Relaxed structures from a DFT study of these cases:
- O on As's site with added H near the interface of Al2O3 on As-terminated In0.5Ga0.5As(001)
- O on As's site near the interface of Al2O3 on As-terminated In0.5Ga0.5As(001)

They can include metastable forms and reference structures, such as a clean host or a free molecule. Learned potentials proposed many of the starting structures, and made any amorphous part.

A periodic cell (Al58As55Ga24H5In24O82), relaxed in r2SCAN:
248
Lattice="11.849 0 0 0 11.7451 0 -0.5169 -0.4714 31.2563" pbc="T T T"
As 0.909 0.754 0.207
As 7.921 2.075 0.241
As 4.119 4.72 0.204
As 8.09 7.751 0.248
As 10.625 4.85 0.4
H 5.226 5.745 0.401
As 0.65 6.514 0.491
As 3.441 9.369 0.636
As 9.569 9.712 0.641
In 11.777 2.768 1.557
In 5.762 8.732 1.56
Ga 2.618 11.487 1.6
In 5.688 2.959 1.689
Ga 8.492 0.017 1.751
Ga 2.597 5.727 1.901
Ga 8.976 5.959 1.855
In 11.662 8.623 1.883
As 4.065 1.326 3.017
As 10.051 1.407 3.11
As 7.351 4.444 3.112
As 4.149 7.208 3.186
As 7.215 10.193 3.212
As 1.381 4.133 3.297
As 1.358 10.156 3.302
As 10.098 7.307 3.516
In 5.614 -0.061 4.643
Ga 8.648 2.857 4.57
Ga 2.803 2.745 4.684
In 5.68 5.747 4.703
Ga 2.77 8.664 4.673
In 11.55 11.643 4.673
In 11.679 5.661 4.776
Ga 8.613 8.777 4.772
As 1.37 1.323 6.142
As 7.277 1.394 6.074
As 4.078 10.18 6.147
As 4.126 4.23 6.167
As 9.964 4.262 6.155
As 1.407 7.215 6.16
As 7.231 7.278 6.181
As 9.989 10.215 6.21
Ga 8.615 -0.047 7.605
In 11.592 2.797 7.599
Ga 2.747 5.735 7.591
Ga 8.616 5.789 7.601
In 11.624 8.691 7.611
Ga 2.716 11.614 7.632
In 5.711 2.79 7.652
In 5.668 8.762 7.68
As 1.343 4.292 9.033
As 4.091 1.327 9.112
As 9.985 1.359 9.098
As 7.278 4.317 9.095
As 4.074 7.21 9.068
As 9.977 7.256 9.078
As 1.353 10.163 9.103
As 7.246 10.297 9.125
Ga 2.697 2.824 10.504
Ga 8.607 2.822 10.549
In 11.593 5.753 10.497
Ga 2.717 8.66 10.538
Ga 8.636 8.809 10.518
In 11.591 -0.111 10.564
In 5.604 5.711 10.561
In 5.713 0.009 10.727
As 7.207 7.299 11.927
As 1.328 1.4 11.995
As 4.016 4.232 12.022
As 10.077 4.184 12.014
As 1.281 7.224 11.99
As 4.136 10.079 11.99
As 9.973 10.241 12.068
As 7.226 1.629 12.213
Ga 8.896 6 13.039
Ga 2.746 -0.14 13.313
Ga 2.625 5.714 13.417
Ga 8.662 0.093 13.524
In 11.584 8.715 13.489
In 5.685 8.67 13.622
In -0.16 2.812 13.662
In 5.697 3.268 13.87
As 4.146 1.257 14.739
As 1.379 10.246 14.822
As 3.993 7.063 14.912
As 9.924 7.114 14.893
As 7.389 10.277 14.887
As 10.087 1.405 15.197
As 1.45 4.236 15.152
O 7.898 4.452 16.035
H 8.502 5.209 16.056
In 5.638 5.27 16.137
Ga 2.833 8.814 16.233
In 5.56 -0.246 16.345
Ga 8.67 8.739 16.338
Ga 2.807 2.391 16.448
In -0.266 5.747 16.462
In -0.146 -0.25 16.628
Ga 8.8 2.942 16.742
As 6.55 7.751 17.397
As 0.718 7.967 17.476
H 8.4 0.29 17.707
As 2.089 0.479 17.807
As 7.291 1.325 17.781
As 4.579 3.39 17.79
As 4.681 9.473 17.803
As 10.577 9.422 17.895
As 10.096 4.511 18.321
H 1.026 7.648 18.926
Al 3.046 3.944 19.436
O 9.637 -0.246 19.726
O 1.452 4.657 19.759
O 6.92 5.863 19.812
Al 6.937 7.815 19.824
Al -0.1 3.729 19.906
O 0.032 1.944 19.978
Al 8.669 5.692 19.986
Al 1.599 1.027 20.094
O 6.967 9.599 20.1
Al 7.499 1.71 20.204
O 4.571 0.337 20.291
O 8.8 7.471 20.377
Al 10.431 1.038 20.5
O 9.164 2.322 20.524
Al 8.368 10.637 20.478
O 3.859 5.149 20.557
Al 5.674 10.808 20.62
Al 4.534 1.963 20.703
O 2.759 2.476 20.654
O 6.144 2.779 20.701
Al 5.515 5.732 20.859
O 7.173 0.128 20.968
Al 2.171 5.829 21.046
O 5.488 7.502 21.047
O 1.164 -0.135 21.304
O 2.664 7.51 21.401
O 11.188 3.836 21.62
O 8.779 4.943 21.612
O 0.418 6.371 21.594
Al 9.865 8.228 21.645
O -0.284 8.874 21.837
O 9.149 9.854 21.86
Al 9.36 3.305 22.024
Al 4.186 8.298 21.99
O 4.775 10.018 22.001
O 10.519 0.726 22.278
O 6.269 5.117 22.395
Al 1.107 7.838 22.382
Al 0.667 10.383 22.379
O 4.445 2.638 22.474
Al 6.2 3.313 22.451
O 2.024 4.747 22.501
O 7.818 2.534 22.644
Al 0.225 4.98 22.64
Al 2.741 3.169 22.714
Al 7.946 5.885 22.917
O 9.306 7.152 22.976
O 1.949 9.38 23.037
Al 9.749 10.838 23.205
Al 11.435 1.836 23.33
O 1.266 2.407 23.299
Al 4.817 10.961 23.568
O 5.914 0.727 23.748
O 10.115 2.978 23.686
O 4.135 7.705 23.701
O 11.42 10.708 23.82
O 8.493 0.01 24.009
Al 7.494 1.466 24.014
O 3.554 0.498 24.103
O 1.264 7.267 24.079
O 7.113 7.05 24.22
O 6.135 3.137 24.305
O -0.386 5.155 24.318
Al 4.657 1.925 24.423
O 8.332 4.842 24.383
O 6.155 9.986 24.361
O 9.073 9.425 24.517
O 3.249 3.279 24.602
Al 8.831 7.704 24.612
Al 2.608 8.546 24.552
Al 5.42 7.173 24.777
O 3.788 9.952 24.839
Al 9.976 4.28 24.901
O -0.008 1.384 25.008
Al 7.734 10.434 24.953
Al 6.698 4.61 25.102
Al 1.55 2.377 25.197
O 5.138 5.467 25.256
Al 0.845 6.056 25.32
Al -0.117 -0.302 25.395
Al 3.037 -0.313 25.659
O 7.916 1.65 25.808
Al 3.627 4.596 25.794
O 2.505 5.885 25.937
O 9.592 6.95 25.948
O 1.373 10.725 25.929
Al 5.337 9.834 25.982
O 1.002 3.677 26.225
O 2.477 1.287 26.272
O 4.958 1.951 26.252
O 5.346 8.076 26.311
O 2.256 8.42 26.311
O 10.334 0.023 26.481
O 9.877 3.442 26.451
Al 9.544 1.651 26.602
O 7.126 10.247 26.59
Al 6.571 2.31 26.76
O 6.831 4.074 26.751
O 0.32 6.687 26.9
O 4.429 11.093 26.872
Al 10.61 7.527 27.231
O 11.162 9.229 27.255
Al 1.157 9.537 27.331
O 3.534 3.84 27.441
Al 3.517 2.02 27.524
Al 2.169 6.965 27.469
Al 1.115 3.643 27.967
Al 5.223 7.605 28.046
Al 10.639 10.801 27.987
O 3.853 6.512 28.247
Al 9.705 3.693 28.303
Al 6.767 4.827 28.346
Al 7.702 10.007 28.255
O 9.393 1.917 28.374
O 6.912 2.008 28.427
O 6.605 6.564 28.418
O 8.413 8.451 28.367
O 0.48 11.107 28.37
O 1.864 2.118 28.604
Al 4.762 11.203 28.639
O 11.367 4.09 28.681
O 1.699 5.276 28.693
O 1.789 8.427 28.652
O 9.062 11.101 28.718
O 8.476 4.897 28.758
O 10.354 6.742 28.823
O 4.714 9.142 28.784
O 4.465 1.323 28.892
Al 3.631 4.874 28.968
O 6.558 11.159 29.009
Al 8.45 6.845 29.087
Al 8.013 0.793 29.209
O 5.433 4.083 29.219
O 2.985 11.027 29.177
Al 1.56 0.448 29.338
Al -0.071 5.721 29.339
Al 3.067 9.265 29.582
Al 5.678 2.338 29.697
H 9.478 9.452 30.471

A periodic cell (Al58As55Ga24H5In24O82, charge +2), relaxed in r2SCAN:
248
Lattice="11.849 0 0 0 11.7451 0 -0.5169 -0.4714 31.2563" pbc="T T T"
As 0.899 0.726 0.219
As 4.133 4.721 0.228
As 7.948 2.067 0.26
As 8.103 7.747 0.256
As 10.639 4.855 0.415
H 5.243 5.743 0.419
As 0.665 6.514 0.511
As 3.448 9.353 0.646
As 9.585 9.705 0.641
In 11.792 2.761 1.546
In 5.781 8.732 1.542
Ga 2.63 11.476 1.593
Ga 8.511 0.01 1.747
In 5.708 2.947 1.683
Ga 2.611 5.729 1.911
Ga 8.99 5.957 1.861
In 11.678 8.626 1.88
As 4.082 1.318 3.003
As 10.071 1.403 3.103
As 7.37 4.434 3.104
As 4.17 7.212 3.18
As 7.232 10.185 3.204
As 1.398 4.122 3.29
As 1.378 10.148 3.3
As 10.117 7.308 3.514
Ga 8.67 2.853 4.548
In 5.632 -0.065 4.616
In 11.572 11.639 4.649
Ga 2.828 2.737 4.659
In 5.701 5.74 4.675
In 11.702 5.658 4.749
Ga 2.792 8.659 4.657
Ga 8.631 8.778 4.75
As 1.4 1.311 6.118
As 7.299 1.386 6.052
As 4.149 4.227 6.142
As 9.993 4.256 6.136
As 1.431 7.205 6.143
As 4.1 10.18 6.129
As 7.256 7.266 6.153
As 10.014 10.211 6.188
Ga 8.643 -0.049 7.56
In 5.734 2.785 7.605
In 11.632 2.791 7.551
Ga 2.778 5.728 7.554
Ga 8.649 5.789 7.554
In 5.691 8.748 7.626
In 11.649 8.688 7.571
Ga 2.737 11.608 7.602
As 1.383 4.279 9.003
As 7.306 4.315 9.049
As 4.094 7.215 9.036
As 10.005 7.25 9.047
As 4.118 1.331 9.082
As 10.027 1.353 9.052
As 1.376 10.153 9.079
As 7.284 10.269 9.071
In 11.627 5.744 10.434
In 11.62 -0.115 10.517
Ga 2.723 2.817 10.466
Ga 8.67 2.842 10.457
In 5.662 5.742 10.487
Ga 2.736 8.653 10.501
Ga 8.671 8.801 10.469
In 5.735 -0.041 10.626
As 1.302 7.206 11.949
As 7.237 7.301 11.913
As 1.353 1.399 11.962
As 10.106 4.185 11.968
As 4.041 4.293 11.97
As 4.157 10.083 11.951
As 10.02 10.214 12.031
As 7.339 1.534 12.086
Ga 8.95 6.007 12.986
Ga 2.76 -0.145 13.262
Ga 2.614 5.714 13.396
Ga 8.693 0.01 13.477
In 5.619 2.925 13.53
In 11.596 8.67 13.457
In -0.133 2.83 13.597
In 5.714 8.704 13.573
H 6.533 5.258 14.181
As 4.107 1.238 14.787
O 6.385 4.548 14.824
As 3.929 7.168 14.836
As 1.378 10.245 14.762
As 9.906 7.103 14.872
As 7.385 10.292 14.89
As 10.157 1.341 15.134
As 1.425 4.261 15.114
Ga 2.807 8.877 16.22
Ga 8.705 8.762 16.296
In 5.574 -0.232 16.369
Ga 2.762 2.489 16.414
In 11.555 5.759 16.418
In 5.301 5.673 16.467
In -0.092 11.452 16.606
Ga 9.099 2.556 16.965
As 6.554 7.873 17.451
As 0.711 7.96 17.46
As 2.115 0.515 17.742
As 4.583 3.495 17.685
As 4.639 9.525 17.816
H 8.277 0.183 17.864
As 7.249 1.314 17.912
As 10.579 9.425 17.886
As 10.059 4.513 18.262
H 1.027 7.65 18.909
Al 3.063 3.931 19.416
O 9.668 -0.252 19.744
O 1.455 4.647 19.741
O 6.893 5.872 19.802
O 0.033 1.952 19.942
Al -0.097 3.731 19.9
Al 6.934 7.829 19.873
Al 1.598 1.023 20.035
Al 8.633 5.685 19.996
O 6.98 9.613 20.127
O 4.605 0.3 20.322
Al 7.488 1.738 20.393
O 8.801 7.459 20.374
Al 10.456 1.036 20.524
O 9.184 2.33 20.527
O 2.804 2.421 20.456
O 3.854 5.143 20.537
Al 8.395 10.642 20.504
O 6.051 2.764 20.736
Al 5.713 10.802 20.712
Al 4.477 1.893 20.824
Al 5.495 5.74 20.867
Al 2.169 5.821 21.035
O 7.206 0.116 21.053
O 5.484 7.512 21.062
O 1.156 -0.136 21.252
O 2.672 7.498 21.398
O 11.182 3.86 21.605
O 8.752 4.939 21.612
O 0.418 6.375 21.579
Al 9.881 8.211 21.652
O -0.273 8.873 21.823
O 9.164 9.835 21.87
Al 9.369 3.315 22.031
Al 4.174 8.297 22.02
O 4.786 10.006 22.048
O 10.537 0.747 22.295
O 6.245 5.121 22.396
Al 1.116 7.843 22.374
Al 0.677 10.391 22.36
O 4.355 2.651 22.516
Al 6.147 3.327 22.476
O 2.016 4.768 22.511
O 7.781 2.51 22.577
Al 0.209 5.001 22.645
Al 2.734 3.261 22.947
Al 7.928 5.887 22.935
O 9.307 7.14 22.98
O 1.967 9.386 23.019
Al 9.745 10.8 23.237
Al 11.423 1.842 23.376
O 1.254 2.435 23.379
Al 4.809 10.954 23.612
O 5.898 0.741 23.723
O 10.097 2.996 23.691
O 4.129 7.693 23.72
O 11.43 10.701 23.811
O 8.491 0.006 24.005
Al 7.488 1.461 24.001
O 1.254 7.282 24.074
O 3.552 0.493 24.151
O 7.11 7.061 24.213
O 6.129 3.132 24.303
O -0.385 5.158 24.328
O 8.312 4.832 24.388
O 6.16 10.012 24.399
Al 4.658 1.905 24.481
O 9.077 9.426 24.524
Al 8.831 7.702 24.619
Al 2.602 8.55 24.566
O 3.261 3.293 24.697
Al 5.42 7.169 24.796
Al 9.967 4.3 24.926
O 3.788 9.94 24.864
O -0.045 1.361 25.046
Al 7.744 10.443 24.989
Al 6.694 4.59 25.137
Al 1.501 2.341 25.291
O 5.144 5.464 25.288
Al 0.827 6.094 25.328
Al -0.134 -0.339 25.409
Al 3.035 -0.333 25.701
O 7.911 1.643 25.799
Al 3.637 4.616 25.873
O 9.595 6.929 25.942
O 1.367 10.706 25.933
O 2.477 5.869 25.95
Al 5.349 9.826 26.018
O 2.475 1.265 26.32
O 4.967 1.935 26.285
O 0.968 3.642 26.293
O 5.355 8.068 26.328
O 2.247 8.402 26.321
O 10.307 -0.012 26.484
O 9.866 3.436 26.459
Al 9.546 1.636 26.603
O 7.14 10.236 26.62
Al 6.582 2.283 26.793
O 6.829 4.049 26.777
O 0.303 6.691 26.912
O 4.435 11.082 26.899
Al 10.585 7.522 27.252
O 11.155 9.219 27.261
Al 1.148 9.518 27.345
O 3.537 3.828 27.488
Al 2.151 6.949 27.494
Al 3.514 2.008 27.575
Al 1.105 3.628 28.026
Al 10.636 10.788 28.003
Al 5.22 7.588 28.063
O 3.849 6.49 28.249
Al 9.703 3.675 28.317
Al 7.713 9.981 28.284
O 9.398 1.895 28.374
Al 6.768 4.812 28.373
O 6.604 6.549 28.436
O 8.437 8.424 28.356
O 0.479 11.098 28.372
O 6.922 1.98 28.453
O 1.871 2.106 28.649
O 11.356 4.072 28.723
O 1.688 5.273 28.72
O 1.783 8.413 28.666
O 9.069 11.078 28.749
Al 4.767 11.184 28.67
O 8.476 4.879 28.775
O 10.35 6.725 28.842
O 4.711 9.125 28.797
O 4.475 1.304 28.925
Al 3.631 4.868 29.009
O 6.564 11.13 29.04
Al 8.453 6.827 29.105
Al 8.022 0.768 29.233
O 5.442 4.064 29.248
O 2.984 11.011 29.192
Al 1.557 0.427 29.359
Al -0.084 5.709 29.372
Al 3.063 9.249 29.592
Al 5.69 2.321 29.724
H 9.5 9.434 30.472

A periodic cell (Al58As55Ga24H5In24O82, charge +1, net moment 1 μB), relaxed in r2SCAN:
248
Lattice="11.849 0 0 0 11.7451 0 -0.5169 -0.4714 31.2563" pbc="T T T"
As 0.894 0.717 0.21
As 4.124 4.706 0.218
As 8.092 7.734 0.248
As 7.95 2.064 0.262
As 10.619 4.82 0.405
H 5.233 5.724 0.432
As 0.643 6.486 0.509
As 3.435 9.335 0.638
As 9.574 9.691 0.64
In 5.763 8.711 1.547
In 11.775 2.738 1.552
Ga 2.613 11.453 1.594
Ga 8.5 -0.009 1.747
In 5.696 2.922 1.681
Ga 8.97 5.928 1.849
Ga 2.594 5.702 1.905
In 11.659 8.598 1.883
As 4.067 1.294 2.996
As 10.058 1.375 3.105
As 7.352 4.409 3.102
As 4.152 7.183 3.175
As 7.219 10.163 3.2
As 1.383 4.098 3.288
As 1.36 10.123 3.295
As 10.094 7.275 3.505
Ga 8.653 2.823 4.553
In 5.616 11.656 4.616
Ga 2.812 2.709 4.658
In 5.675 5.705 4.677
Ga 2.771 8.629 4.656
In 11.552 11.606 4.655
In 11.676 5.627 4.751
Ga 8.611 8.74 4.75
As 1.386 1.281 6.109
As 7.282 1.356 6.052
As 4.122 4.196 6.147
As 9.976 4.22 6.137
As 1.404 7.177 6.134
As 7.238 7.223 6.145
As 4.081 10.152 6.118
As 9.996 10.17 6.183
Ga 8.625 -0.093 7.562
In 5.72 2.76 7.612
In 11.628 2.761 7.557
Ga 2.733 5.694 7.561
Ga 8.625 5.745 7.567
In 11.623 8.646 7.584
In 5.669 8.709 7.611
Ga 2.717 11.575 7.601
As 10.026 1.306 9.032
As 1.342 4.263 9.027
As 4.051 7.196 9.013
As 9.989 7.198 9.048
As 4.097 1.298 9.07
As 7.282 4.279 9.062
As 1.354 10.12 9.074
As 7.28 10.196 9.052
In 11.607 -0.152 10.531
Ga 2.704 2.789 10.464
Ga 8.691 2.8 10.452
In 11.552 5.686 10.502
In 5.631 5.756 10.473
Ga 2.701 8.619 10.512
Ga 8.645 8.72 10.49
In 5.704 -0.127 10.578
As 7.211 7.256 11.906
As 1.335 1.385 11.958
As 7.36 1.399 11.986
As 10.007 4.175 12.005
As 4.023 4.29 11.951
As 1.28 7.157 11.961
As 4.119 10.06 11.954
As 10.008 10.15 12.016
Ga 8.467 5.65 13.228
Ga 2.763 -0.129 13.271
In 5.738 2.92 13.335
Ga 2.569 5.653 13.427
Ga 8.721 -0.039 13.477
In 11.527 8.577 13.47
In 5.717 8.676 13.533
In 11.619 2.768 13.571
O 7.108 4.549 14.148
As 4.164 1.313 14.739
As 1.347 10.223 14.723
As 9.79 6.995 14.821
As 3.915 7.16 14.802
H 7.575 4.16 14.92
As 7.356 10.267 14.877
As 10.101 1.299 15.13
As 1.32 4.24 15.097
Ga 8.732 8.732 16.234
Ga 2.78 8.887 16.199
Ga 2.742 2.537 16.343
In 5.578 -0.186 16.362
In 11.44 5.751 16.442
Ga 8.787 2.863 16.63
In -0.112 11.465 16.56
In 5.099 5.925 16.725
As 0.687 7.949 17.421
As 6.52 7.989 17.506
As 4.576 3.564 17.632
As 2.107 0.561 17.695
H 8.352 0.224 17.789
As 7.286 1.304 17.84
As 10.572 9.427 17.849
As 4.578 9.606 17.817
As 10.031 4.501 18.31
H 0.999 7.638 18.871
Al 3.073 3.949 19.408
O 9.672 -0.231 19.744
O 1.47 4.663 19.749
O 6.909 5.908 19.818
O 0.042 1.974 19.947
Al -0.103 3.76 19.895
Al 6.941 7.855 19.904
Al 1.606 1.044 20.006
Al 8.663 5.717 19.993
O 6.98 9.637 20.158
O 4.596 0.32 20.335
Al 7.484 1.742 20.268
O 2.825 2.441 20.436
O 8.798 7.497 20.395
Al 10.449 1.072 20.507
O 9.162 2.342 20.541
O 3.87 5.16 20.535
Al 8.397 10.672 20.503
O 6.077 2.771 20.735
Al 5.716 10.832 20.71
Al 4.492 1.915 20.828
Al 5.51 5.761 20.877
O 7.208 0.156 21.032
Al 2.178 5.836 21.033
O 5.487 7.53 21.086
O 1.186 -0.118 21.235
O 2.678 7.515 21.399
O 11.199 3.854 21.624
O 8.772 4.969 21.62
O 0.425 6.389 21.586
Al 9.885 8.245 21.658
O -0.262 8.897 21.816
O 9.173 9.871 21.874
Al 9.363 3.333 22.036
Al 4.174 8.324 22.023
O 4.791 10.032 22.052
O 10.551 0.768 22.286
Al 0.696 10.415 22.343
O 6.259 5.137 22.404
Al 1.122 7.861 22.369
O 4.37 2.676 22.512
Al 6.173 3.34 22.476
O 2.031 4.795 22.52
O 7.803 2.568 22.642
Al 0.218 5.012 22.647
Al 2.754 3.289 22.948
Al 7.945 5.909 22.937
O 9.323 7.167 22.988
O 1.982 9.407 23.01
Al 9.77 10.856 23.215
Al 11.441 1.879 23.355
O 1.277 2.459 23.375
Al 4.821 10.982 23.609
O 5.912 0.766 23.732
O 10.113 3.017 23.7
O 4.132 7.717 23.725
O 11.448 10.722 23.799
O 8.508 0.032 24.009
Al 7.503 1.483 24.012
O 1.257 7.317 24.076
O 3.565 0.52 24.153
O 7.119 7.089 24.214
O 6.114 3.163 24.316
O -0.374 5.181 24.332
O 8.322 4.863 24.401
O 6.172 10.036 24.396
Al 4.671 1.931 24.485
O 9.095 9.449 24.529
Al 8.843 7.728 24.621
Al 2.61 8.578 24.562
O 3.272 3.315 24.701
Al 5.43 7.197 24.794
Al 9.976 4.319 24.928
O 3.799 9.966 24.863
O -0.027 1.381 25.026
Al 7.761 10.462 24.98
Al 6.699 4.616 25.135
Al 1.513 2.359 25.286
O 5.15 5.496 25.296
Al 0.83 6.127 25.325
Al -0.121 -0.315 25.395
Al 3.046 -0.31 25.699
O 7.919 1.663 25.809
Al 3.645 4.641 25.873
O 2.477 5.887 25.95
O 9.602 6.955 25.948
O 1.377 10.725 25.926
Al 5.362 9.853 26.014
O 2.483 1.283 26.324
O 4.974 1.95 26.293
O 0.976 3.65 26.296
O 5.364 8.095 26.328
O 2.259 8.423 26.32
O 10.328 0.018 26.482
O 9.874 3.458 26.465
Al 9.556 1.661 26.604
O 7.153 10.26 26.614
Al 6.588 2.307 26.796
O 6.832 4.072 26.776
O 0.31 6.718 26.914
O 4.443 11.099 26.901
Al 10.59 7.548 27.256
O 11.164 9.244 27.263
Al 1.158 9.54 27.34
O 3.545 3.849 27.488
Al 2.159 6.971 27.491
Al 3.524 2.027 27.575
Al 1.115 3.644 28.026
Al 10.652 10.816 27.999
Al 5.227 7.61 28.059
O 3.857 6.511 28.247
Al 9.711 3.694 28.323
Al 7.727 10.001 28.276
O 9.407 1.914 28.377
Al 6.774 4.834 28.37
O 6.61 6.571 28.427
O 8.447 8.443 28.354
O 0.497 11.12 28.366
O 6.931 2.005 28.458
O 1.883 2.124 28.655
O 11.367 4.092 28.722
O 1.696 5.295 28.716
O 1.791 8.435 28.662
O 9.082 11.098 28.744
Al 4.778 11.202 28.671
O 8.483 4.902 28.77
O 10.358 6.745 28.843
O 4.72 9.144 28.801
O 4.485 1.323 28.927
Al 3.639 4.887 29.008
O 6.576 11.148 29.032
Al 8.459 6.844 29.103
Al 8.031 0.787 29.232
O 5.451 4.087 29.25
O 2.998 11.03 29.202
Al 1.569 0.444 29.364
Al -0.072 5.729 29.364
Al 3.071 9.265 29.594
Al 5.697 2.343 29.728
H 9.49 9.427 30.471

A periodic cell (Al58As55Ga24H5In24O82), relaxed in r2SCAN:
248
Lattice="11.849 0 0 0 11.7451 0 -0.5169 -0.4714 31.2563" pbc="T T T"
As 0.903 0.726 0.207
As 4.126 4.707 0.209
As 8.095 7.737 0.244
As 7.952 2.071 0.255
As 10.619 4.818 0.397
H 5.233 5.726 0.427
As 0.643 6.485 0.503
As 3.439 9.339 0.634
As 9.577 9.693 0.637
In 11.775 2.74 1.555
In 5.763 8.71 1.552
Ga 2.615 11.456 1.595
Ga 8.502 -0.006 1.744
In 5.697 2.925 1.679
Ga 8.972 5.928 1.844
Ga 2.596 5.701 1.901
In 11.66 8.596 1.883
As 4.071 1.294 2.994
As 10.059 1.375 3.103
As 7.352 4.412 3.098
As 4.154 7.179 3.173
As 7.223 10.165 3.198
As 1.386 4.099 3.286
As 1.361 10.123 3.291
As 10.095 7.272 3.502
Ga 8.653 2.824 4.552
In 5.618 11.656 4.621
Ga 2.813 2.708 4.662
In 5.677 5.704 4.683
Ga 2.772 8.629 4.656
In 11.554 11.605 4.66
In 11.677 5.625 4.756
Ga 8.613 8.739 4.753
As 7.283 1.36 6.049
As 1.388 1.28 6.11
As 4.124 4.192 6.148
As 9.976 4.215 6.135
As 1.407 7.177 6.132
As 7.24 7.222 6.147
As 4.083 10.148 6.115
As 9.998 10.167 6.183
Ga 8.629 -0.088 7.563
In 5.719 2.756 7.623
In 11.625 2.757 7.565
Ga 2.733 5.691 7.566
Ga 8.627 5.74 7.574
In 11.627 8.643 7.592
In 5.67 8.707 7.62
Ga 2.72 11.57 7.606
As 10.029 1.301 9.038
As 1.339 4.262 9.025
As 4.051 7.191 9.014
As 9.997 7.189 9.046
As 7.281 10.205 9.043
As 4.097 1.29 9.073
As 7.281 4.278 9.065
As 1.357 10.118 9.077
Ga 2.695 2.782 10.468
Ga 8.69 2.796 10.464
In 11.556 5.68 10.522
In 5.627 5.751 10.489
Ga 2.705 8.615 10.523
Ga 8.653 8.728 10.477
In 11.615 -0.155 10.55
In 5.712 -0.129 10.594
As 4.013 4.273 11.946
As 7.215 7.28 11.877
As 1.337 1.385 11.973
As 7.369 1.389 11.995
As 10.012 4.165 12.011
As 1.291 7.15 11.973
As 4.125 10.053 11.96
As 10.014 10.134 12.011
Ga 8.463 5.668 13.196
Ga 2.776 -0.13 13.286
In 5.741 2.92 13.338
Ga 2.57 5.631 13.447
Ga 8.761 -0.04 13.495
In 11.538 8.575 13.487
In 5.719 8.661 13.546
In 11.583 2.718 13.613
O 7.028 4.635 14.032
As 1.369 10.216 14.736
As 4.183 1.301 14.76
As 9.798 6.983 14.81
As 3.946 7.115 14.822
H 7.444 4.292 14.874
As 7.357 10.263 14.868
As 1.299 4.226 15.107
As 10.024 1.316 15.165
Ga 8.739 8.727 16.216
Ga 2.791 8.852 16.206
Ga 2.734 2.526 16.35
In 5.615 -0.184 16.409
Ga 8.465 3.128 16.412
In 11.396 5.718 16.484
In -0.144 11.489 16.52
In 5.203 5.856 16.709
As 0.685 7.929 17.405
As 6.543 7.976 17.507
H 8.434 0.259 17.745
As 2.086 0.558 17.702
As 4.571 3.523 17.662
As 7.339 1.302 17.805
As 10.582 9.425 17.822
As 4.591 9.579 17.815
As 10 4.475 18.345
H 1 7.634 18.859
Al 3.068 3.955 19.42
O 9.685 -0.236 19.756
O 1.472 4.674 19.765
O 6.929 5.916 19.837
Al -0.117 3.784 19.896
Al 6.953 7.857 19.906
Al 1.603 1.059 20.015
O 0.043 1.99 19.965
Al 8.694 5.731 19.994
Al 7.486 1.732 20.208
O 6.982 9.639 20.159
O 4.587 0.331 20.335
O 8.801 7.515 20.414
Al 10.447 1.084 20.5
O 2.819 2.462 20.493
O 3.878 5.166 20.546
Al 8.395 10.679 20.5
O 9.152 2.336 20.557
O 6.102 2.774 20.732
Al 5.714 10.84 20.687
Al 4.51 1.932 20.81
Al 5.522 5.765 20.88
O 7.204 0.164 21.026
Al 2.183 5.845 21.038
O 5.493 7.534 21.091
O 1.192 -0.105 21.247
O 2.679 7.525 21.404
O 11.208 3.845 21.646
O 8.786 4.979 21.631
O 0.429 6.396 21.598
Al 9.885 8.262 21.668
O -0.259 8.907 21.822
O 9.17 9.887 21.884
Al 9.362 3.338 22.039
Al 4.181 8.332 22.017
O 4.794 10.041 22.044
O 10.553 0.772 22.288
Al 0.7 10.423 22.344
O 6.268 5.142 22.413
Al 1.123 7.87 22.373
O 4.398 2.675 22.513
Al 6.193 3.342 22.473
O 2.04 4.803 22.527
Al 0.226 5.014 22.65
O 7.815 2.586 22.673
Al 2.763 3.278 22.896
Al 7.956 5.917 22.934
O 9.331 7.178 22.998
O 1.984 9.416 23.015
Al 9.784 10.896 23.196
Al 11.451 1.898 23.339
O 1.29 2.459 23.358
Al 4.831 10.99 23.599
O 5.924 0.768 23.75
O 10.117 3.02 23.71
O 4.136 7.73 23.723
O 11.453 10.73 23.801
O 8.518 0.039 24.018
Al 7.513 1.489 24.02
O 3.572 0.529 24.144
O 1.262 7.328 24.083
O 7.124 7.092 24.222
O 6.114 3.175 24.323
O -0.368 5.189 24.336
O 8.331 4.877 24.408
O 6.178 10.034 24.388
Al 4.677 1.944 24.472
O 9.103 9.45 24.545
Al 8.849 7.733 24.629
Al 2.616 8.588 24.559
O 3.271 3.32 24.68
Al 5.434 7.208 24.79
Al 9.981 4.325 24.926
O 3.806 9.978 24.859
O -0.013 1.396 25.013
Al 7.768 10.461 24.972
Al 6.701 4.634 25.125
Al 1.531 2.375 25.263
O 5.15 5.508 25.292
Al 0.838 6.131 25.324
Al -0.111 -0.295 25.387
Al 3.052 -0.297 25.689
O 7.928 1.675 25.815
Al 3.645 4.644 25.854
O 2.487 5.899 25.95
O 1.383 10.738 25.926
O 9.607 6.959 25.958
Al 5.366 9.864 26.005
O 2.488 1.296 26.315
O 4.976 1.961 26.288
O 0.991 3.662 26.285
O 5.367 8.107 26.326
O 2.269 8.437 26.319
O 10.345 0.038 26.484
O 9.884 3.47 26.468
Al 9.564 1.674 26.603
O 7.153 10.273 26.608
Al 6.591 2.325 26.786
O 6.836 4.089 26.77
O 0.321 6.726 26.916
O 4.446 11.109 26.898
Al 10.602 7.557 27.254
O 11.172 9.253 27.266
Al 1.166 9.553 27.336
O 3.551 3.86 27.477
Al 2.17 6.984 27.485
Al 3.532 2.038 27.563
Al 1.124 3.654 28.014
Al 10.661 10.829 27.995
Al 5.234 7.623 28.056
O 3.864 6.525 28.248
Al 9.718 3.706 28.323
Al 7.731 10.016 28.268
O 9.413 1.927 28.378
O 6.934 2.021 28.449
Al 6.78 4.847 28.362
O 6.616 6.583 28.423
O 8.447 8.457 28.357
O 0.506 11.129 28.367
O 1.889 2.134 28.648
O -0.473 4.104 28.714
O 1.706 5.302 28.712
O 1.799 8.447 28.659
O 9.087 11.111 28.735
Al 4.783 11.215 28.665
O 8.489 4.915 28.766
O 10.366 6.758 28.843
O 4.728 9.156 28.8
O 4.489 1.336 28.92
Al 3.645 4.896 28.998
O 6.581 11.163 29.026
Al 8.464 6.856 29.098
Al 8.036 0.802 29.224
O 5.456 4.101 29.243
O 3.007 11.041 29.203
Al 1.578 0.456 29.36
Al -0.061 5.74 29.356
Al 3.079 9.276 29.592
Al 5.702 2.356 29.721
H 9.495 9.428 30.469
